Relaxed structures from a DFT study of interstitial H near the interface of amorphous ZrO2 on amorphous Al2O3

They can include metastable forms and reference structures, such as a clean host or a free molecule. Learned potentials proposed many of the starting structures, and made any amorphous part.

A periodic cell (Al52HO158Zr40, net moment 1 μB), relaxed in r2SCAN:
251
Lattice="11 0 0 0 11 0 0 0 23.5601" pbc="T T T"
Al 7.741 5.635 0.037
O 0.708 4.495 0.092
Al 3.305 7.115 0.087
Zr 0.032 6.545 0.16
Zr 4.612 2.227 0.428
Zr 1.117 9.448 0.377
O 9.605 3.08 0.454
O 3.744 5.389 0.544
O 7.092 7.196 0.544
O 2.312 0.131 0.565
Zr 8.132 1.795 0.857
O 10.107 8.286 1.042
Zr 8.034 8.869 1.068
Zr 4.489 9.963 1.053
O 1.684 7.542 1.274
O 4.388 7.753 1.427
O 8.591 10.924 1.434
O 0.85 1.915 1.641
O 7.414 4.905 1.644
O 6.323 9.789 1.754
Zr 5.388 5.755 1.904
O 4.342 1.042 1.994
O 4.965 3.633 2.004
Zr 10.98 3.789 2.095
O 10.289 5.88 2.116
O 0.768 9.787 2.391
O 6.965 1.599 2.631
O 3.335 9.849 2.72
Zr 2.075 0.575 2.753
Zr 10.642 8.01 3.048
O 1.602 4.263 3.062
O 8.513 8.903 3.116
Zr 2.976 7.901 3.234
O 9.456 3.429 3.375
O 3.93 6.116 3.38
O 6.628 6.69 3.4
Zr 7.468 10.767 3.446
Zr 8.325 5.269 3.523
Zr 5.173 2.381 3.597
O 1.266 7.026 3.914
O 3.294 1.557 4.12
O 9.099 0.725 4.194
O 6.807 3.882 4.212
O 9.405 6.946 4.433
O 6.058 9.564 4.437
O 0.985 0.732 4.473
Zr 2.605 4.988 4.567
O 4.324 3.878 4.719
Zr 7.445 7.92 4.85
Zr 8.354 2.553 4.98
O 10.921 8.957 4.964
O 6.472 1.436 5.207
O 3.436 8.376 5.168
Zr 10.413 10.834 5.506
O 8.472 9.671 5.63
O 1.758 3.402 5.66
O 7.509 5.946 5.701
Zr 2.344 1.432 5.963
Zr 5.788 4.732 5.955
Zr 10.88 7.165 6.08
Zr 4.785 9.475 6.092
O 1.579 5.927 6.172
O 4.157 0.439 6.33
O 10.039 1.978 6.288
O 10.181 5.18 6.317
O 4.15 5.913 6.447
O 7.634 3.434 6.739
O 6.496 8.324 6.651
O 1.332 10.887 6.806
O 4.829 3.255 7.195
Zr 0.733 4.149 7.234
Zr 5.836 1.466 7.352
Zr 8.456 5.213 7.527
O 1.1 8.109 7.458
Zr 2.888 6.924 7.614
Zr 7.843 9.682 7.556
O 9.958 10.442 7.58
O 7.83 0.79 7.676
O 9.354 7.358 7.658
O 3.768 8.765 7.929
O 5.846 10.397 7.926
O 1.575 2.352 7.954
O 6.397 5.319 7.976
Zr 9.595 1.605 8.244
O 9.996 3.743 8.439
Zr 0.783 9.881 8.454
O 1.528 5.533 8.57
O 4.04 1.071 8.967
Zr 5.09 4.216 9.007
O 6.22 2.444 9.211
O 4.085 6.082 9.414
Zr 4.342 10.095 9.418
O 0.039 0.737 9.546
O 8.402 9.298 9.5
O 8.596 5.601 9.567
Zr 2.246 1.802 9.81
O 3.197 3.693 9.792
O 2.248 10.431 9.841
Zr 9.475 7.462 9.892
O 8.969 2.169 10.138
O 0.085 8.717 10.077
O 5.769 8.513 10.16
O 2.404 7.528 10.4
Zr 2.107 5.373 10.495
Zr 9.602 4.068 10.615
O 0.83 3.724 10.653
O 5.74 10.913 10.823
Zr 4.541 7.212 11.04
Zr 5.59 1.904 11.068
O 5.577 4.073 11.061
O 10.677 6.083 11.086
Zr 7.31 9.64 11.189
Zr 10.177 0.889 11.47
O 3.679 1.669 11.505
O 8.456 7.867 11.599
Zr 1.51 8.993 11.631
O 3.752 9.21 11.578
O 1.271 1.442 11.793
O 8.2 0.361 11.931
O 8.246 4.465 12.142
H 4.332 9.819 12.057
O 3.269 5.92 12.206
O 6.191 6.554 12.195
O 10.176 2.762 12.289
Al 6.525 4.812 12.282
O 10.896 10.104 12.319
Al 0.884 3.199 12.384
Al 2.712 1.245 12.949
O 6.433 2.12 12.918
Al 10.775 6.295 12.868
O 1.13 7.48 13.033
Al 7.557 7.358 13.119
O 0.702 4.814 13.212
O 6.93 9.107 13.158
O 2.082 10.462 13.416
Al 8.08 1.359 13.515
O 2.209 2.914 13.574
O 9.11 6.328 13.68
O 4.225 0.598 13.822
Al 2.767 6.584 13.813
O 9.792 0.762 13.856
O 6.618 4.639 14.045
Al 8.405 4.571 14.143
Al 0.281 10.688 14.078
O 3.542 8.2 14.157
Al 5.591 1.532 14.392
O 8.617 2.835 14.46
Al 3.532 10.009 14.497
O 7.001 0.472 14.703
O 4.386 5.885 14.664
Al 6.835 9.701 14.839
Al 1.516 4.091 14.861
O 6.771 7.334 14.901
O 0.834 1.2 15.083
Al 10.195 2.133 15.091
Al 4.908 7.548 15.202
Al 5.398 4.627 15.303
O 1.954 5.83 15.258
O 10.798 9.641 15.408
O 5.19 2.832 15.537
O 10.807 3.844 15.473
O 5.166 9.501 15.457
O 8.213 9.187 15.821
O 8.412 5.223 15.96
O 3.015 10.788 15.987
Al 8.188 7.317 16.091
O 2.356 3.184 16.191
Al 2.148 1.333 16.256
O 9.965 7.087 16.388
O 9.615 1.223 16.499
Al 10.222 5.191 16.611
Al 9.303 10.421 16.553
Al 0.043 8.458 16.702
O 4.317 7.375 16.864
Al 2.241 6.243 17.004
O 5.838 4.882 17.056
Al 4.339 10.305 17.194
Al 5.478 2.425 17.312
O 1.617 7.917 17.341
O 5.258 0.756 17.392
O 7.225 2.841 17.515
Al 7.632 4.643 17.495
O 0.694 5.498 17.539
O 7.342 7.167 17.675
Al 8.487 1.654 17.754
O 10.33 9.699 17.826
O 8.001 10.973 17.805
O 2.456 1.535 17.955
Al 2.515 3.379 17.984
Al 5.603 7.634 18.02
O 9.548 4.348 18.085
O 3.177 5.173 18.076
O 5.546 9.362 18.217
O 2.975 10.059 18.405
O 4.388 3.161 18.587
Al 4.891 4.977 18.643
Al 2.129 8.645 18.885
Al 6.914 10.215 18.923
O 1.131 3.539 19.139
Al 0.12 5.053 19.225
O 7.591 5.103 19.234
O 9.101 2.047 19.326
O 5.297 6.578 19.365
Al 8.008 6.936 19.449
Al 10.674 10.366 19.44
Al 2.671 0.489 19.463
O 9.747 6.813 19.633
O 0.843 0.614 19.749
O 7.697 8.828 19.702
Al 8.783 3.826 19.771
O 0.666 8.969 19.834
O 1.128 6.227 20.164
O 3.046 7.911 20.169
O 6.687 0.416 20.274
Al 0.979 2.291 20.383
O 2.732 1.992 20.471
O 5.336 4.421 20.458
Al 3.966 3.202 20.589
Al 0.002 7.531 20.599
O 9.432 10.784 20.592
Al 8.244 1.272 20.739
O 10.221 4.25 20.723
O 3.734 10.622 20.767
Al 2.694 6.302 21.009
O 7.821 3.034 21.067
Al 5.717 6.062 21.195
O 7.261 6.937 21.157
O 2.97 4.517 21.337
Al 7.247 8.668 21.407
Al 3.96 8.863 21.392
Al 5.263 0.27 21.45
O 5.054 2.207 21.599
O 5.662 9.348 21.679
Al 6.366 3.444 21.87
O 4.324 6.941 21.94
O 0.414 2.392 22.074
O 0.051 8.053 22.295
Al 9.493 10.618 22.349
O 8.42 0.993 22.514
Al 10.322 3.847 22.52
O 6.383 5.053 22.612
O 8.384 9.266 22.607
O 1.952 6.349 22.66
O 9.394 5.494 22.96
O 3.114 8.909 23.046
Al 2.483 4.535 23.11
O 0.043 10.944 23.074
O 5.087 0.328 23.225
O 2.737 2.756 23.418
Al 1.245 1.511 23.472
O 6.564 2.676 23.525

A periodic cell (Al52HO158Zr40, charge -1), relaxed in r2SCAN:
251
Lattice="11 0 0 0 11 0 0 0 23.5601" pbc="T T T"
O 0.69 4.505 0.127
Al 3.265 7.128 0.058
Zr 0.006 6.551 0.159
Zr 4.606 2.263 0.429
Zr 1.092 9.455 0.37
O 9.588 3.093 0.508
O 3.709 5.4 0.525
O 7.074 7.234 0.528
O 2.287 0.146 0.556
Zr 8.105 1.79 0.826
O 10.077 8.278 1.048
Zr 4.458 9.983 1.017
Zr 8.018 8.906 1.066
O 1.665 7.536 1.23
O 4.362 7.765 1.387
O 8.581 10.934 1.403
O 7.412 4.96 1.613
O 0.825 1.94 1.651
O 6.289 9.816 1.738
Zr 5.323 5.79 1.879
O 4.323 1.072 1.983
O 4.973 3.671 2.003
O 10.212 5.859 2.102
Zr 10.969 3.807 2.164
O 0.757 9.77 2.384
O 6.926 1.616 2.57
O 3.314 9.87 2.671
Zr 2.049 0.587 2.755
O 1.588 4.319 3.057
Zr 10.608 8.02 3.065
O 8.464 8.934 3.115
Zr 2.932 7.924 3.203
Zr 8.227 5.316 3.445
O 3.9 6.137 3.354
O 6.602 6.692 3.371
Zr 7.369 10.78 3.442
Zr 5.146 2.39 3.6
O 9.453 3.58 3.573
O 1.228 7.024 3.873
O 3.25 1.602 4.09
O 9.026 0.702 4.203
O 6.893 3.9 4.238
O 0.931 0.722 4.441
O 9.348 6.933 4.388
O 6.022 9.561 4.439
Zr 2.608 5.02 4.61
O 4.351 3.916 4.702
Zr 7.417 7.944 4.883
Zr 8.316 2.475 5.035
O 10.875 8.934 4.956
O 6.452 1.409 5.111
O 3.38 8.427 5.08
Zr 10.359 10.803 5.535
O 1.762 3.4 5.611
O 7.484 5.95 5.686
O 8.443 9.618 5.674
Zr 2.285 1.405 5.954
Zr 5.741 4.788 6.012
Zr 10.833 7.135 6.088
Zr 4.713 9.452 6.118
O 1.543 5.933 6.169
O 4.099 0.431 6.252
O 10.002 1.932 6.279
O 10.146 5.149 6.282
O 4.101 5.949 6.445
O 6.43 8.291 6.64
O 7.697 3.416 6.737
O 1.238 10.852 6.745
O 4.84 3.29 7.217
Zr 0.708 4.103 7.207
Zr 5.699 1.428 7.447
Zr 8.456 5.207 7.541
O 1.02 8.081 7.468
O 7.725 0.794 7.647
O 9.314 7.295 7.636
Zr 7.74 9.675 7.612
O 9.87 10.453 7.593
Zr 2.804 6.906 7.746
O 1.589 2.309 7.885
O 3.668 8.769 7.9
O 5.765 10.359 7.87
O 6.397 5.316 7.97
Zr 9.486 1.613 8.263
O 10.002 3.714 8.426
Zr 0.709 9.89 8.449
O 1.55 5.368 8.527
O 3.986 0.991 8.847
Zr 5.087 4.257 9.094
O 6.162 2.418 9.227
O 10.962 0.763 9.511
O 4.074 6.085 9.487
O 8.296 9.253 9.51
Zr 4.291 10 9.498
O 8.584 5.545 9.568
Zr 2.288 1.79 9.761
O 3.233 3.642 9.784
O 2.163 10.447 9.782
Zr 9.429 7.443 9.883
O 5.74 8.437 9.928
O 10.944 8.806 10.044
O 8.898 2.197 10.139
O 2.051 7.397 10.107
Zr 2.166 5.406 10.497
O 0.841 3.751 10.64
Zr 9.639 4.057 10.626
O 5.823 10.899 10.667
Zr 5.715 1.841 11.116
O 5.646 4.036 11.105
O 10.63 6.088 11.098
Zr 4.728 7.373 11.248
O 3.585 9.084 11.337
Zr 7.233 9.553 11.305
O 3.777 1.604 11.43
Zr 10.185 0.83 11.46
O 8.405 7.756 11.538
Zr 1.523 8.898 11.486
O 1.341 1.437 11.718
O 8.191 0.376 11.927
O 8.317 4.437 12.201
O 3.277 6.037 12.171
O 10.225 2.703 12.268
Al 0.932 3.162 12.339
Al 6.594 4.768 12.335
O 6.308 6.507 12.305
H 5.67 8.798 12.252
O 10.977 10.112 12.304
Al 2.789 1.209 12.875
Al 10.816 6.268 12.861
O 6.512 2.14 12.972
O 1.151 7.463 13.019
O 0.748 4.782 13.192
Al 7.705 7.341 13.181
O 7.585 9.143 13.352
O 2.151 10.495 13.422
Al 8.143 1.331 13.536
O 2.258 2.88 13.536
O 9.191 6.301 13.723
O 4.311 0.639 13.79
Al 2.765 6.628 13.792
O 9.844 0.732 13.873
O 6.674 4.593 14.104
O 3.591 8.201 14.135
Al 0.355 10.669 14.059
Al 8.465 4.54 14.174
Al 5.659 1.538 14.418
Al 3.638 10.028 14.408
O 8.688 2.809 14.485
O 4.427 5.868 14.65
O 7.063 0.482 14.764
Al 1.56 4.086 14.817
O 6.826 7.327 14.939
Al 6.975 9.697 14.897
O 0.88 1.191 15.096
Al 10.261 2.112 15.095
O 1.986 5.836 15.237
Al 4.96 7.544 15.168
Al 5.425 4.613 15.324
O 5.259 9.489 15.39
O 10.833 9.646 15.411
O 10.86 3.842 15.475
O 5.234 2.803 15.598
O 3.143 10.822 15.943
O 8.462 5.203 15.991
O 8.242 9.182 16.011
Al 8.225 7.326 16.139
Al 2.225 1.341 16.211
O 2.414 3.197 16.16
O 9.999 7.081 16.413
O 9.686 1.241 16.534
Al 10.267 5.187 16.609
Al 9.364 10.444 16.597
Al 0.072 8.459 16.692
O 4.329 7.363 16.831
Al 2.294 6.255 16.977
O 5.862 4.89 17.077
Al 4.371 10.314 17.187
O 1.643 7.917 17.336
Al 5.532 2.404 17.362
O 5.344 0.724 17.531
Al 7.652 4.685 17.524
O 0.749 5.492 17.526
O 7.271 2.866 17.563
O 7.355 7.118 17.698
Al 8.557 1.696 17.774
O 10.396 9.701 17.841
O 8.07 0.023 17.862
O 2.496 1.544 17.925
Al 2.535 3.387 17.953
Al 5.614 7.612 17.993
O 9.604 4.386 18.128
O 3.203 5.172 18.07
O 5.557 9.335 18.175
O 2.982 10.072 18.379
O 4.408 3.158 18.597
Al 4.905 4.975 18.645
Al 2.139 8.659 18.871
Al 6.883 10.267 18.878
O 1.162 3.534 19.13
Al 0.16 5.039 19.203
O 7.619 5.119 19.272
Al 2.678 0.506 19.437
O 9.157 2.082 19.358
O 5.3 6.584 19.361
Al 8.001 6.967 19.47
Al 10.695 10.373 19.45
O 0.852 0.634 19.734
O 9.728 6.886 19.664
O 7.645 8.861 19.688
Al 8.816 3.856 19.798
O 0.704 8.992 19.865
O 1.127 6.247 20.136
O 3.061 7.915 20.145
O 6.687 0.43 20.28
Al 0.977 2.302 20.388
O 2.731 1.994 20.473
O 5.332 4.437 20.455
Al 3.961 3.209 20.572
Al 0.012 7.552 20.602
O 9.443 10.79 20.59
Al 8.251 1.284 20.722
O 10.261 4.267 20.747
O 3.738 10.633 20.741
Al 2.69 6.306 20.986
O 7.827 3.053 21.069
Al 5.704 6.085 21.183
O 7.244 6.97 21.174
O 2.961 4.521 21.324
Al 5.255 0.296 21.442
Al 7.225 8.709 21.394
Al 3.947 8.88 21.375
O 5.052 2.225 21.582
O 5.64 9.37 21.708
Al 6.358 3.466 21.849
O 4.304 6.95 21.933
O 0.405 2.4 22.087
O 0.039 8.067 22.304
Al 9.482 10.628 22.343
O 8.415 1.009 22.493
Al 10.311 3.852 22.55
O 6.357 5.075 22.6
O 1.921 6.343 22.627
O 8.369 9.285 22.598
O 9.372 5.496 22.946
O 3.08 8.925 23.017
Al 2.452 4.542 23.096
O 0.02 10.957 23.083
O 5.07 0.367 23.216
O 2.723 2.771 23.419
Al 1.231 1.528 23.484
O 6.552 2.71 23.505
Al 7.716 5.688 23.552

A periodic cell (Al52HO158Zr40, charge -1), relaxed in r2SCAN:
251
Lattice="11 0 0 0 11 0 0 0 23.5601" pbc="T T T"
O 0.688 4.509 0.132
Al 3.268 7.127 0.067
Zr 0.004 6.557 0.157
Zr 4.605 2.264 0.424
Zr 1.095 9.463 0.375
O 9.59 3.095 0.522
O 3.709 5.399 0.534
O 7.062 7.236 0.534
O 2.293 0.147 0.557
Zr 8.109 1.784 0.829
O 10.074 8.286 1.042
Zr 4.469 9.974 1.028
Zr 8.012 8.914 1.063
O 1.645 7.542 1.264
O 4.363 7.759 1.398
O 8.592 10.925 1.399
O 7.424 4.963 1.6
O 0.844 1.942 1.658
O 6.292 9.816 1.765
Zr 5.338 5.782 1.871
O 4.302 1.075 1.983
O 4.987 3.662 2.002
O 10.215 5.862 2.106
Zr 0 3.805 2.163
O 0.751 9.802 2.385
O 6.929 1.584 2.571
O 3.316 9.853 2.682
Zr 2.084 0.59 2.757
Zr 10.625 8.04 3.048
O 1.613 4.313 3.077
O 8.483 8.925 3.11
Zr 2.956 7.914 3.239
Zr 8.27 5.324 3.413
O 3.923 6.128 3.362
O 6.624 6.686 3.374
Zr 7.412 10.768 3.486
Zr 5.184 2.358 3.589
O 9.491 3.598 3.578
O 1.234 7.056 3.916
O 3.334 1.521 4.147
O 9.08 0.747 4.162
O 6.937 3.894 4.214
O 0.97 0.763 4.433
O 9.379 6.939 4.383
O 6.033 9.539 4.453
Zr 2.671 4.979 4.626
O 4.403 3.885 4.687
Zr 7.448 7.936 4.868
O 10.874 8.95 4.949
Zr 8.363 2.491 5.033
O 6.503 1.391 5.121
O 3.429 8.412 5.123
Zr 10.405 10.831 5.494
O 1.818 3.372 5.641
O 8.431 9.703 5.604
O 7.522 5.958 5.681
Zr 2.334 1.381 5.982
Zr 5.816 4.751 5.978
Zr 10.902 7.125 6.045
O 1.59 5.895 6.157
Zr 4.769 9.432 6.164
O 10.046 1.961 6.275
O 10.182 5.16 6.289
O 4.139 0.402 6.394
O 4.141 5.886 6.422
O 7.714 3.45 6.713
O 6.516 8.299 6.659
O 1.265 10.836 6.714
O 4.887 3.23 7.172
Zr 0.731 4.095 7.211
O 1.108 8.074 7.417
Zr 5.793 1.413 7.473
Zr 8.492 5.243 7.544
O 9.911 10.455 7.535
O 7.803 0.802 7.638
O 9.367 7.348 7.625
Zr 7.839 9.676 7.578
Zr 2.86 6.892 7.711
O 1.6 2.281 7.919
O 3.843 8.676 7.933
O 6.426 5.31 7.951
O 5.86 10.347 7.968
Zr 9.575 1.599 8.267
O 10.012 3.723 8.425
Zr 0.723 9.839 8.424
O 1.5 5.427 8.528
Zr 5.1 4.212 9.01
O 4.139 1.049 9.073
O 6.261 2.449 9.214
O 4.125 6.051 9.368
O 10.998 0.691 9.519
O 8.435 9.321 9.505
O 8.628 5.598 9.567
Zr 4.378 9.984 9.555
O 2.275 10.372 9.561
O 3.201 3.691 9.678
Zr 2.317 1.806 9.805
Zr 9.506 7.47 9.921
O 8.963 2.175 10.131
O 2.269 7.408 10.138
O 5.895 8.469 10.114
O 0.071 8.746 10.061
Zr 2.09 5.407 10.488
O 0.826 3.738 10.647
Zr 9.636 4.055 10.632
O 5.778 10.909 10.842
O 5.623 4.102 11.035
Zr 4.627 7.158 11.032
Zr 5.592 1.892 11.069
O 10.693 6.085 11.089
Zr 7.32 9.622 11.212
O 3.794 8.921 11.398
Zr 10.214 0.855 11.476
O 3.704 1.937 11.535
Zr 1.674 9.081 11.539
O 8.509 7.862 11.615
H 2.714 10.737 11.629
O 1.282 1.48 11.706
O 8.239 0.344 11.947
O 8.286 4.464 12.167
O 3.287 5.952 12.166
O 6.26 6.535 12.223
O 10.195 2.745 12.286
Al 6.561 4.788 12.298
O 0.018 10.156 12.316
Al 0.917 3.173 12.378
Al 2.736 1.04 12.798
O 6.473 2.128 12.906
Al 10.837 6.317 12.864
O 1.196 7.488 12.999
Al 7.614 7.343 13.138
O 0.756 4.813 13.191
O 7.013 9.085 13.191
Al 8.115 1.353 13.521
O 2.15 2.798 13.618
O 4.295 0.522 13.693
O 9.162 6.322 13.7
O 2.045 10.434 13.695
Al 2.745 6.626 13.773
O 9.821 0.754 13.877
O 6.638 4.589 14.065
Al 0.302 10.677 14.142
Al 8.437 4.557 14.154
O 3.591 8.189 14.174
Al 5.59 1.502 14.329
O 8.645 2.825 14.474
Al 3.603 10.01 14.502
O 4.4 5.829 14.646
O 7.007 0.469 14.705
Al 1.535 4.086 14.833
Al 6.848 9.698 14.848
O 6.788 7.29 14.912
Al 10.214 2.123 15.124
O 0.791 1.177 15.234
O 1.967 5.846 15.241
Al 4.925 7.491 15.186
Al 5.394 4.564 15.3
O 10.733 9.623 15.436
O 10.823 3.856 15.477
O 5.204 9.477 15.503
O 5.205 2.738 15.574
O 8.186 9.177 15.873
O 8.427 5.205 15.979
O 3.221 10.952 15.985
Al 8.182 7.312 16.106
Al 2.198 1.39 16.235
O 2.396 3.235 16.194
O 9.952 7.078 16.424
O 9.575 1.22 16.512
Al 10.243 5.194 16.614
Al 9.295 10.414 16.573
Al 0.026 8.45 16.717
O 4.283 7.303 16.847
Al 2.292 6.264 16.98
O 5.829 4.86 17.055
Al 4.364 10.339 17.234
O 1.613 7.927 17.341
Al 5.498 2.38 17.364
Al 7.622 4.66 17.503
O 0.728 5.506 17.533
O 7.233 2.852 17.554
O 5.373 0.705 17.682
O 7.312 7.146 17.675
Al 8.483 1.65 17.776
O 10.325 9.69 17.849
O 8.009 10.971 17.847
O 2.481 1.573 17.954
Al 2.512 3.412 17.981
Al 5.569 7.603 17.999
O 9.582 4.385 18.125
O 3.176 5.183 18.113
O 5.476 9.31 18.236
O 2.935 10.088 18.38
O 4.392 3.16 18.605
Al 4.891 4.965 18.643
Al 2.111 8.666 18.875
Al 6.799 10.285 18.883
O 1.137 3.546 19.15
Al 0.131 5.047 19.207
O 7.588 5.119 19.246
O 9.108 2.064 19.342
Al 2.651 0.517 19.447
O 5.287 6.57 19.367
Al 10.663 10.38 19.441
Al 7.966 6.979 19.451
O 0.823 0.642 19.737
O 9.695 6.891 19.661
O 7.596 8.867 19.684
Al 8.787 3.848 19.782
O 0.672 8.997 19.86
O 3.034 7.918 20.149
O 1.092 6.247 20.16
O 6.668 0.426 20.314
Al 0.956 2.308 20.397
O 2.708 1.996 20.497
O 5.32 4.428 20.468
Al 3.943 3.209 20.583
Al 10.978 7.56 20.601
O 9.423 10.789 20.594
Al 8.232 1.28 20.731
O 10.226 4.255 20.746
O 3.72 10.632 20.75
Al 2.665 6.309 20.988
O 7.807 3.051 21.066
Al 5.688 6.082 21.184
O 7.23 6.967 21.176
O 2.945 4.527 21.331
Al 7.205 8.711 21.391
Al 3.93 8.877 21.38
Al 5.236 0.292 21.457
O 5.027 2.227 21.607
O 5.619 9.364 21.73
Al 6.344 3.466 21.853
O 4.289 6.95 21.934
O 0.395 2.406 22.099
O 0.03 8.07 22.304
Al 9.479 10.625 22.345
O 8.423 1.015 22.501
Al 10.298 3.852 22.554
O 6.341 5.076 22.61
O 1.917 6.351 22.645
O 8.355 9.286 22.596
O 9.371 5.501 22.947
O 3.073 8.92 23.032
Al 2.449 4.546 23.101
O 0.023 10.957 23.08
O 5.076 0.363 23.233
O 2.721 2.776 23.425
Al 1.233 1.529 23.485
O 6.556 2.706 23.508
Al 7.711 5.699 23.536
